Relaxed surfaces of BaMn2As2 (I4/mmm)

Miller indices refer to the conventional cell with roughly a = 4.3 Å, c = 13.4 Å. A slab's termination, or an adsorbate's site, needn't be the most stable one. Unless it was free, the lattice is the bulk crystal's, which may come from another functional.

A (100) slab (10 As, 5 Ba and 10 Mn atoms), relaxed in RPBE:
25
Lattice="4.1732 0 0 0 13.5414 0 0 0 24.1464" pbc="T T F"
As 0 4.691 7.869
As 0 8.851 7.869
Ba 0 -0.001 8.153
Mn 2.087 3.471 8.152
Mn 2.087 10.07 8.153
Ba 2.087 6.771 9.719
As 2.087 1.827 10.02
Mn 0 3.316 9.99
Mn 0 10.226 9.991
As 2.087 11.714 10.022
Ba 0 0.001 12.073
Mn 2.087 3.366 12.073
As 0 4.805 12.073
As 0 8.735 12.073
Mn 2.087 10.174 12.073
As 2.087 1.827 14.126
As 2.087 11.714 14.125
Mn 0 3.316 14.156
Mn 0 10.226 14.155
Ba 2.087 6.771 14.427
Ba 0 -0.001 15.993
Mn 2.087 3.471 15.995
Mn 2.087 10.07 15.993
As 0 4.691 16.277
As 0 8.851 16.277

A (100) slab with N added as an adsorbate (20 As, 10 Ba, 20 Mn and 1 N atoms, net moment 2.1 μB), relaxed in RPBE with the first 30 atoms held:
51
Lattice="8.3464 0 0 0 13.5414 0 0 0 24.1464" pbc="T T F"
As 0 4.691 6.619
As 4.173 4.691 6.619
As 0 8.851 6.619
As 4.173 8.851 6.619
Ba 0 -0.001 6.903
Ba 4.173 -0.001 6.903
Mn 2.087 3.471 6.902
Mn 6.26 3.471 6.902
Mn 2.087 10.07 6.903
Mn 6.26 10.07 6.903
Ba 2.087 6.771 8.469
Ba 6.26 6.771 8.469
Mn 0 3.316 8.74
Mn 4.173 3.316 8.74
Mn 0 10.226 8.741
Mn 4.173 10.226 8.741
As 2.087 1.827 8.77
As 6.26 1.827 8.77
As 2.087 11.714 8.772
As 6.26 11.714 8.772
Ba 0 0.001 10.823
Ba 4.173 0.001 10.823
Mn 2.087 3.366 10.823
Mn 6.26 3.366 10.823
As 0 4.805 10.823
As 4.173 4.805 10.823
As 0 8.735 10.823
As 4.173 8.735 10.823
Mn 2.087 10.174 10.823
Mn 6.26 10.174 10.823
As 2.088 1.843 12.753
As 6.261 1.796 12.842
Mn 0.011 3.266 12.852
Mn 4.165 3.266 12.851
Mn 4.177 10.194 12.918
Mn 8.344 10.195 12.917
As 2.087 11.681 12.923
As 6.261 11.679 12.903
Ba 6.259 6.753 13.022
Ba 2.086 6.578 13.246
Mn 6.26 3.435 14.7
Mn 2.087 9.921 14.693
Mn 6.261 9.963 14.714
Ba 0.072 0.146 14.899
Ba 4.106 0.138 14.896
Mn 2.09 2.956 14.887
As 4.186 8.691 14.954
As 8.335 8.691 14.953
As 0.152 4.386 15.092
As 4.023 4.392 15.086
N 2.092 1.607 15.804

A (100) slab with N added as an adsorbate (20 As, 10 Ba, 20 Mn and 1 N atoms, net moment 0.1 μB), relaxed in RPBE with the first 30 atoms held:
51
Lattice="8.3464 0 0 0 13.5414 0 0 0 24.1464" pbc="T T F"
As 0 4.691 6.619
As 4.173 4.691 6.619
As 0 8.851 6.619
As 4.173 8.851 6.619
Ba 0 -0.001 6.903
Ba 4.173 -0.001 6.903
Mn 2.087 3.471 6.902
Mn 6.26 3.471 6.902
Mn 2.087 10.07 6.903
Mn 6.26 10.07 6.903
Ba 2.087 6.771 8.469
Ba 6.26 6.771 8.469
Mn 0 3.316 8.74
Mn 4.173 3.316 8.74
Mn 0 10.226 8.741
Mn 4.173 10.226 8.741
As 2.087 1.827 8.77
As 6.26 1.827 8.77
As 2.087 11.714 8.772
As 6.26 11.714 8.772
Ba 0 0.001 10.823
Ba 4.173 0.001 10.823
Mn 2.087 3.366 10.823
Mn 6.26 3.366 10.823
As 0 4.805 10.823
As 4.173 4.805 10.823
As 0 8.735 10.823
As 4.173 8.735 10.823
Mn 2.087 10.174 10.823
Mn 6.26 10.174 10.823
As 2.108 1.824 12.819
As 6.243 1.837 12.791
Mn 4.176 3.306 12.904
Mn 0.001 10.195 12.907
Mn 4.173 10.218 12.923
As 2.08 11.695 12.922
As 6.268 11.695 12.918
Mn 8.338 3.34 12.974
Ba 6.191 6.722 13.038
Ba 2.14 6.754 13.009
Mn 2 3.43 14.737
Mn 2.065 9.957 14.717
Mn 6.281 9.951 14.712
Ba 4.211 0.079 14.782
Ba 8.323 0.252 14.817
Mn 6.343 3.349 14.794
N 0 2.966 14.931
As 0.001 8.648 14.907
As 4.171 8.753 14.979
As 4.178 4.494 15.103
As 8.336 4.917 15.14

A (100) slab (20 As, 10 Ba and 20 Mn atoms), relaxed in RPBE with the first 30 atoms held:
50
Lattice="8.3464 0 0 0 13.5414 0 0 0 24.1464" pbc="T T F"
As 0 4.691 6.619
As 4.173 4.691 6.619
As 0 8.851 6.619
As 4.173 8.851 6.619
Ba 0 -0.001 6.903
Ba 4.173 -0.001 6.903
Mn 2.087 3.471 6.902
Mn 6.26 3.471 6.902
Mn 2.087 10.07 6.903
Mn 6.26 10.07 6.903
Ba 2.087 6.771 8.469
Ba 6.26 6.771 8.469
Mn 0 3.316 8.74
Mn 4.173 3.316 8.74
Mn 0 10.226 8.741
Mn 4.173 10.226 8.741
As 2.087 1.827 8.77
As 6.26 1.827 8.77
As 2.087 11.714 8.772
As 6.26 11.714 8.772
Ba 0 0.001 10.823
Ba 4.173 0.001 10.823
Mn 2.087 3.366 10.823
Mn 6.26 3.366 10.823
As 0 4.805 10.823
As 4.173 4.805 10.823
As 0 8.735 10.823
As 4.173 8.735 10.823
Mn 2.087 10.174 10.823
Mn 6.26 10.174 10.823
As 2.086 1.826 12.867
As 6.259 1.821 12.866
Mn 4.175 3.312 12.901
Mn 8.344 3.311 12.901
Mn 4.171 10.24 12.895
Mn 8.344 10.24 12.895
As 2.085 11.73 12.856
As 6.258 11.727 12.859
Ba 2.086 6.762 13.181
Ba 6.259 6.775 13.191
Mn 6.26 3.448 14.741
Mn 2.087 3.457 14.736
Mn 2.084 10.097 14.727
Mn 6.257 10.093 14.731
Ba 0.008 0.01 14.778
Ba 4.164 0.009 14.777
As 4.176 4.679 15.028
As 8.344 4.68 15.027
As 4.169 8.878 15.029
As 8.345 8.879 15.03
